Relaxed point defects in Mo3Si (Pm-3n)

Each is one defect in a periodic cell, named by the atoms that it adds and removes. Nearby atoms may have rearranged, and its site needn't be the most stable one. Unless it was free, the lattice is the bulk crystal's, which may come from another functional.

Ge in place of one Si atom (GeMo48Si15), relaxed in r2SCAN:
64
Lattice="9.7695 0 0 0 9.7695 0 0 0 9.7695" pbc="T T T"
Ge 0.004 0.002 0.001
Si 4.889 0.002 0.001
Mo 2.464 1.229 0.001
Mo 7.313 1.229 0.001
Mo 2.449 3.667 0.001
Mo 7.328 3.667 0.001
Si 0.004 4.887 0.001
Si 4.889 4.887 0.001
Mo 2.449 6.107 0.001
Mo 7.328 6.107 0.001
Mo 2.464 8.545 0.001
Mo 7.313 8.545 0.001
Mo 4.889 2.446 1.224
Mo 0.004 2.463 1.228
Mo 0.004 7.311 1.228
Mo 4.889 7.328 1.224
Mo 3.669 0.002 2.447
Mo 6.108 0.002 2.447
Si 2.447 2.445 2.444
Si 7.331 2.445 2.444
Mo 1.226 4.887 2.445
Mo 3.667 4.887 2.445
Mo 6.11 4.887 2.445
Mo 8.551 4.887 2.445
Si 2.447 7.329 2.444
Si 7.33 7.329 2.444
Mo 1.231 0.002 2.462
Mo 8.546 0.002 2.462
Mo 0.004 2.448 3.666
Mo 4.889 2.446 3.665
Mo 0.004 7.326 3.666
Mo 4.889 7.328 3.665
Si 0.004 0.002 4.886
Si 4.889 0.002 4.886
Mo 2.447 1.224 4.886
Mo 7.33 1.224 4.886
Mo 2.447 3.665 4.886
Mo 7.33 3.665 4.886
Si 0.004 4.887 4.886
Si 4.889 4.887 4.886
Mo 2.447 6.108 4.886
Mo 7.33 6.108 4.886
Mo 2.447 8.549 4.886
Mo 7.33 8.549 4.886
Mo 0.004 2.448 6.106
Mo 4.889 2.446 6.108
Mo 0.004 7.326 6.106
Mo 4.889 7.328 6.108
Mo 1.231 0.002 7.31
Mo 3.669 0.002 7.326
Mo 6.108 0.002 7.326
Mo 8.547 0.002 7.311
Si 2.447 2.445 7.328
Si 7.331 2.445 7.328
Mo 1.226 4.887 7.327
Mo 3.667 4.887 7.328
Mo 6.11 4.887 7.328
Mo 8.551 4.887 7.328
Si 2.447 7.329 7.328
Si 7.331 7.329 7.328
Mo 4.889 2.445 8.549
Mo 0.004 2.463 8.544
Mo 0.004 7.311 8.544
Mo 4.889 7.328 8.549
